Relaxed structures from a DFT study of EtSH adsorbed on fluorinated β-Ga2O3(010), with 2.9 terminal F and 8.7 bridging F per nm²

They can include metastable forms and reference structures, such as a clean host or a free molecule. Learned potentials proposed many of the starting structures, and made any amorphous part.

A slab (C2F32Ga48H6O56S), relaxed in r2SCAN+rVV10 with the first 48 atoms held:
145
Lattice="11.595 0 0 -2.9132 11.8541 0 0 0 31" pbc="T T F"
F 0.421 1.846 5.002
F 6.207 1.847 5.006
F 2.45 10.017 5.001
F 8.243 10.016 5
F 1.438 5.93 5.186
F 7.235 5.929 5.186
F 4.337 5.929 5.371
F 10.134 5.93 5.371
Ga 0.072 5.023 6.224
Ga 5.868 5.022 6.224
Ga 2.802 6.839 6.224
Ga 8.6 6.838 6.224
F 1.545 0.019 6.572
F 7.342 0.02 6.572
Ga 1.179 1.976 6.566
Ga 6.975 1.976 6.567
O 1.456 3.825 6.609
F 4.438 3.794 6.647
O 7.253 3.825 6.608
F 10.237 3.793 6.646
O 1.418 8.035 6.608
O 7.216 8.034 6.609
F -1.565 8.067 6.646
F 4.232 8.066 6.645
Ga 1.692 9.885 6.566
Ga 7.489 9.884 6.566
F 1.327 11.842 6.574
F 7.125 11.844 6.573
O 0.003 5.939 7.832
O 2.871 5.923 7.832
O 5.801 5.938 7.832
O 8.669 5.922 7.832
O 2.711 2.022 7.922
O 8.508 2.022 7.923
Ga 2.882 4.02 7.894
Ga 8.68 4.019 7.893
Ga -0.009 7.841 7.893
Ga 5.79 7.84 7.894
O 0.161 9.838 7.921
O 5.959 9.839 7.92
Ga 4.268 1.071 8.055
Ga 10.066 1.071 8.054
O 0.104 1.823 8.086
O 5.9 1.823 8.087
O 2.77 10.037 8.085
O 8.567 10.038 8.085
Ga -1.396 10.79 8.053
Ga 4.402 10.79 8.053
Ga -0.036 4.849 9.32
Ga 5.764 4.842 9.315
Ga 2.907 7.018 9.315
Ga 8.715 7.011 9.32
O 4.156 3.968 9.377
O 9.956 3.966 9.377
O -1.281 7.901 9.374
O 4.516 7.893 9.375
O 7.332 3.838 9.471
O 1.54 3.851 9.469
O 1.341 8.027 9.471
O 7.136 8.003 9.463
O 4.262 0.083 9.617
O 10.067 0.054 9.582
Ga 7.131 1.848 9.566
Ga 1.345 1.861 9.56
Ga 1.53 10.024 9.571
Ga 7.33 9.997 9.555
O -1.395 11.806 9.58
O 4.414 11.793 9.588
O 0.054 5.889 10.848
Ga 2.98 4.085 10.889
Ga 8.78 4.063 10.893
O 5.858 5.854 10.861
O 2.812 6.001 10.858
O 8.609 5.976 10.852
Ga -0.101 7.811 10.893
Ga 5.699 7.77 10.885
O 2.79 2.088 11.003
O 8.591 2.078 10.978
O 0.089 9.8 10.99
O 5.89 9.763 10.98
Ga 10.161 1.075 11.12
O 5.973 1.933 11.093
O 0.162 1.976 11.072
O 2.686 9.946 11.097
O 8.513 9.877 11.063
Ga -1.49 10.783 11.118
Ga 4.32 10.77 11.132
Ga 4.359 1.069 11.204
O 4.2 4.116 12.395
O 10.002 4.127 12.396
Ga 5.846 4.834 12.385
Ga 0.029 4.897 12.384
Ga 2.813 7.047 12.37
Ga 8.626 6.981 12.385
O -1.345 7.742 12.365
O 4.469 7.737 12.366
Ga 1.429 1.922 12.547
O 1.586 3.95 12.497
O 7.406 3.895 12.528
O 7.064 7.918 12.508
O 1.246 7.965 12.513
Ga 7.245 9.928 12.539
O 1.456 0.017 12.602
Ga 7.257 1.865 12.563
Ga 1.447 9.998 12.614
O 4.406 11.823 12.633
O 7.245 11.833 12.599
O 4.327 0.06 12.775
F 5.735 2.102 13.782
O 8.69 2.086 13.826
F -0.113 2.172 13.813
F 3.005 9.68 13.754
F 8.784 9.688 13.793
O 0 9.753 13.847
O 2.781 2.18 13.873
Ga 8.887 3.946 13.886
Ga 3.041 4.027 13.858
F 0.077 5.939 13.892
F 5.889 5.896 13.887
F 8.586 5.927 13.878
F 2.757 5.977 13.859
Ga -0.265 7.911 13.879
Ga 5.561 7.861 13.875
O 5.873 9.7 13.859
Ga 10.094 0.903 14.204
Ga -1.41 10.933 14.201
Ga 4.53 10.889 14.246
Ga 4.17 1.045 14.389
F 0.007 -0.001 15.056
F 3.296 11.66 15.283
F -0.202 11.847 15.294
F 5.975 11.826 15.284
F 3.633 4.235 15.509
F 4.85 7.723 15.464
F -0.991 7.759 15.461
F 9.303 4.088 15.58
H 5.989 3.434 15.824
H 6.967 2 16.218
S 4.68 1.599 16.622
H 3.787 2.615 16.65
C 6.176 2.663 16.567
C 6.462 3.251 17.932
H 7.376 3.844 17.859
H 5.657 3.91 18.258
H 6.612 2.477 18.684

A slab (C2F32Ga48H6O56S), relaxed in r2SCAN+rVV10 with the first 48 atoms held:
145
Lattice="11.595 0 0 -2.9132 11.8541 0 0 0 31" pbc="T T F"
F 0.421 1.846 5.002
F 6.207 1.847 5.006
F 2.45 10.017 5.001
F 8.243 10.016 5
F 1.438 5.93 5.186
F 7.235 5.929 5.186
F 4.337 5.929 5.371
F 10.134 5.93 5.371
Ga 0.072 5.023 6.224
Ga 5.868 5.022 6.224
Ga 2.802 6.839 6.224
Ga 8.6 6.838 6.224
F 1.545 0.019 6.572
F 7.342 0.02 6.572
Ga 1.179 1.976 6.566
Ga 6.975 1.976 6.567
O 1.456 3.825 6.609
F 4.438 3.794 6.647
O 7.253 3.825 6.608
F 10.237 3.793 6.646
O 1.418 8.035 6.608
O 7.216 8.034 6.609
F -1.565 8.067 6.646
F 4.232 8.066 6.645
Ga 1.692 9.885 6.566
Ga 7.489 9.884 6.566
F 1.327 11.842 6.574
F 7.125 11.844 6.573
O 0.003 5.939 7.832
O 2.871 5.923 7.832
O 5.801 5.938 7.832
O 8.669 5.922 7.832
O 2.711 2.022 7.922
O 8.508 2.022 7.923
Ga 2.882 4.02 7.894
Ga 8.68 4.019 7.893
Ga -0.009 7.841 7.893
Ga 5.79 7.84 7.894
O 0.161 9.838 7.921
O 5.959 9.839 7.92
Ga 4.268 1.071 8.055
Ga 10.066 1.071 8.054
O 0.104 1.823 8.086
O 5.9 1.823 8.087
O 2.77 10.037 8.085
O 8.567 10.038 8.085
Ga -1.396 10.79 8.053
Ga 4.402 10.79 8.053
Ga 5.765 4.843 9.315
Ga -0.043 4.85 9.322
Ga 2.908 7.019 9.314
Ga 8.707 7.013 9.319
O 4.156 3.969 9.374
O 9.953 3.959 9.374
O -1.284 7.895 9.373
O 4.515 7.894 9.379
O 7.33 3.834 9.471
O 1.536 3.858 9.465
O 1.34 8.023 9.47
O 7.13 8.011 9.47
O 4.258 0.065 9.589
O 10.064 0.054 9.58
Ga 7.143 1.836 9.57
Ga 1.343 1.863 9.555
Ga 1.543 10.012 9.568
Ga 7.325 10 9.56
O -1.394 11.805 9.582
O 4.407 11.776 9.617
O 8.613 5.971 10.845
Ga 2.972 4.091 10.883
Ga 8.774 4.051 10.893
O 0.066 5.884 10.854
O 5.856 5.863 10.857
O 2.816 6.009 10.861
Ga -0.106 7.797 10.888
Ga 5.686 7.779 10.894
O 2.782 2.096 10.979
O 8.585 2.061 10.989
O 0.081 9.784 10.982
O 5.879 9.773 11.003
Ga 4.353 1.089 11.131
Ga 10.163 1.079 11.117
O 5.986 1.916 11.095
O 0.162 1.979 11.065
O 2.701 9.92 11.098
O 8.505 9.891 11.072
Ga -1.491 10.785 11.121
Ga 4.312 10.793 11.206
O 4.203 4.114 12.359
O 10.021 4.126 12.366
Ga 5.858 4.808 12.364
Ga 0.051 4.886 12.393
Ga 2.824 7.032 12.383
Ga 8.638 6.962 12.381
O -1.341 7.739 12.371
O 4.474 7.744 12.414
Ga 1.431 1.928 12.54
O 1.607 3.94 12.512
O 7.428 3.896 12.506
O 7.087 7.916 12.5
O 1.259 7.964 12.527
O 1.437 0.023 12.605
O 4.271 0.032 12.629
Ga 7.23 1.866 12.61
Ga 7.236 9.946 12.55
Ga 1.413 9.987 12.566
O 7.217 11.849 12.604
O 4.338 11.806 12.774
F 5.664 2.202 13.744
O 8.672 2.112 13.847
F -0.109 2.171 13.795
F 8.782 9.702 13.803
O -0.008 9.766 13.85
F 2.917 9.761 13.809
O 2.808 2.154 13.858
Ga 3.115 3.993 13.871
Ga 8.94 3.953 13.878
F 5.898 5.874 13.851
F 8.582 5.916 13.886
F 0.098 5.953 13.886
F 2.79 5.954 13.873
Ga 5.657 7.836 13.865
Ga -0.258 7.917 13.879
O 5.868 9.691 13.863
Ga 10.084 0.93 14.203
Ga 4.164 0.974 14.235
Ga -1.414 10.956 14.213
Ga 4.477 10.828 14.398
F 0.001 0.012 15.061
F 5.45 0.217 15.239
F 2.74 0.029 15.28
F 8.876 0.017 15.289
H 2.489 7.913 15.332
F 9.69 4.104 15.449
F 3.803 4.144 15.47
F -0.947 7.773 15.483
F 5.26 7.608 15.574
H 1.736 10.141 16.231
C 2.271 8.036 16.391
H 4.763 9.052 16.515
H 1.249 7.7 16.584
S 4.067 10.217 16.646
C 2.384 9.485 16.808
H 2.956 7.389 16.938
H 2.152 9.617 17.865

A slab (C2F32Ga48H6O56S), relaxed in r2SCAN+rVV10 with the first 48 atoms held:
145
Lattice="11.595 0 0 -2.9132 11.8541 0 0 0 31" pbc="T T F"
F 0.421 1.846 5.002
F 6.207 1.847 5.006
F 2.45 10.017 5.001
F 8.243 10.016 5
F 1.438 5.93 5.186
F 7.235 5.929 5.186
F 4.337 5.929 5.371
F 10.134 5.93 5.371
Ga 0.072 5.023 6.224
Ga 5.868 5.022 6.224
Ga 2.802 6.839 6.224
Ga 8.6 6.838 6.224
F 1.545 0.019 6.572
F 7.342 0.02 6.572
Ga 1.179 1.976 6.566
Ga 6.975 1.976 6.567
O 1.456 3.825 6.609
F 4.438 3.794 6.647
O 7.253 3.825 6.608
F 10.237 3.793 6.646
O 1.418 8.035 6.608
O 7.216 8.034 6.609
F -1.565 8.067 6.646
F 4.232 8.066 6.645
Ga 1.692 9.885 6.566
Ga 7.489 9.884 6.566
F 1.327 11.842 6.574
F 7.125 11.844 6.573
O 0.003 5.939 7.832
O 2.871 5.923 7.832
O 5.801 5.938 7.832
O 8.669 5.922 7.832
O 2.711 2.022 7.922
O 8.508 2.022 7.923
Ga 2.882 4.02 7.894
Ga 8.68 4.019 7.893
Ga -0.009 7.841 7.893
Ga 5.79 7.84 7.894
O 0.161 9.838 7.921
O 5.959 9.839 7.92
Ga 4.268 1.071 8.055
Ga 10.066 1.071 8.054
O 0.104 1.823 8.086
O 5.9 1.823 8.087
O 2.77 10.037 8.085
O 8.567 10.038 8.085
Ga -1.396 10.79 8.053
Ga 4.402 10.79 8.053
Ga -0.037 4.849 9.319
Ga 5.764 4.843 9.316
Ga 2.908 7.018 9.316
Ga 8.716 7.011 9.321
O 4.156 3.968 9.373
O 9.956 3.965 9.376
O -1.28 7.902 9.374
O 4.516 7.893 9.376
O 7.332 3.837 9.473
O 1.539 3.851 9.466
O 1.342 8.028 9.473
O 7.136 8.003 9.463
O 4.263 0.083 9.617
O 10.066 0.053 9.581
Ga 7.13 1.847 9.567
Ga 1.347 1.86 9.557
Ga 1.531 10.024 9.572
Ga 7.33 9.996 9.555
O -1.395 11.806 9.58
O 4.415 11.792 9.589
O 0.054 5.889 10.847
Ga 2.978 4.085 10.882
Ga 8.781 4.061 10.894
O 5.862 5.856 10.861
O 2.814 6.002 10.86
O 8.611 5.974 10.852
Ga -0.099 7.811 10.893
Ga 5.699 7.77 10.886
O 2.788 2.086 10.998
O 8.591 2.076 10.98
O 0.091 9.8 10.992
O 5.891 9.763 10.982
Ga 10.16 1.073 11.118
O 5.975 1.927 11.098
O 0.159 1.977 11.067
O 8.515 9.877 11.063
O 2.686 9.951 11.099
Ga -1.487 10.782 11.118
Ga 4.322 10.772 11.136
Ga 4.357 1.069 11.204
O 4.21 4.103 12.371
O 10.004 4.126 12.394
Ga 5.85 4.834 12.385
Ga 0.032 4.895 12.382
Ga 2.814 7.038 12.379
Ga 8.629 6.979 12.385
O -1.342 7.741 12.367
O 4.468 7.734 12.369
Ga 1.423 1.928 12.539
O 7.408 3.892 12.53
O 1.592 3.954 12.487
O 7.068 7.918 12.505
O 1.252 7.962 12.519
Ga 7.251 9.927 12.539
O 1.459 0.02 12.6
Ga 7.257 1.863 12.567
Ga 1.451 10.002 12.617
O 4.407 11.821 12.641
O 7.248 11.833 12.6
O 4.327 0.068 12.781
F 5.739 2.098 13.803
O 8.69 2.084 13.831
F -0.117 2.178 13.808
Ga 3.07 4.019 13.847
F 3.007 9.685 13.755
F 8.79 9.693 13.795
O 0.003 9.753 13.844
O 2.759 2.183 13.871
Ga 8.892 3.945 13.886
F 0.079 5.936 13.891
F 5.899 5.902 13.881
F 8.591 5.926 13.879
F 2.761 5.958 13.871
Ga -0.259 7.909 13.878
Ga 5.565 7.858 13.874
O 5.883 9.696 13.861
Ga 10.101 0.905 14.203
Ga -1.4 10.938 14.199
Ga 4.542 10.883 14.251
Ga 4.156 1.071 14.387
F 0.03 0.009 15.055
F 3.331 11.626 15.327
F -0.17 11.833 15.299
F 5.999 11.82 15.287
F 3.867 4.176 15.411
F 4.838 7.729 15.458
F -0.964 7.761 15.469
F 9.321 4.086 15.576
H 6.861 2.019 16.011
H 5.979 3.562 16.165
S 4.556 1.764 16.616
C 6.188 2.601 16.635
H 4.992 0.553 17.019
H 7.648 3.294 18.011
C 6.699 2.756 18.052
H 6.878 1.789 18.522
H 6.007 3.327 18.671
